Relaxed crystal structures

CaLaMgTaO6 (Pc), relaxed in r2SCAN:
{"group": "Pc", "cell": {"a": 5.54, "b": 5.644, "c": 9.63, "beta": 125.04}, "sites": [["Ca", "2a", 0, 0.2026, 0], ["La", "2a", 0.4777, 0.2885, 0.4974], ["Mg", "2a", 0.2373, 0.2501, 0.7493], ["Ta", "2a", 0.7358, 0.2481, 0.2473], ["O", "2a", 0.0648, 0.0441, 0.2923], ["O", "2a", 0.4036, 0.4478, 0.2035], ["O", "2a", 0.4879, 0.0357, 0.7024], ["O", "2a", 0.5854, 0.2736, 0.0053], ["O", "2a", 0.8976, 0.2211, 0.4927], ["O", "2a", 0.9841, 0.465, 0.7983]]}

CaLaMgTaO6 (P21), relaxed in r2SCAN:
{"group": "P2_1", "cell": {"a": 5.542, "b": 5.637, "c": 7.897, "beta": 89.88}, "sites": [["Ca", "2a", 0.7387, 0.048, -0.003], ["La", "2a", 0.7587, 0.9644, 0.5001], ["Ta", "2a", 0.2497, 0.0031, 0.7632], ["Mg", "2a", 0.7498, 0.5028, 0.756], ["O", "2a", 0.8465, 0.4684, 0.0046], ["O", "2a", 0.6685, 0.5218, 0.4929], ["O", "2a", 0.4449, 0.2912, 0.7981], ["O", "2a", 0.0427, 0.7227, 0.7005], ["O", "2a", 0.4642, 0.3028, 0.206], ["O", "2a", 0.0342, 0.7083, 0.2955]]}
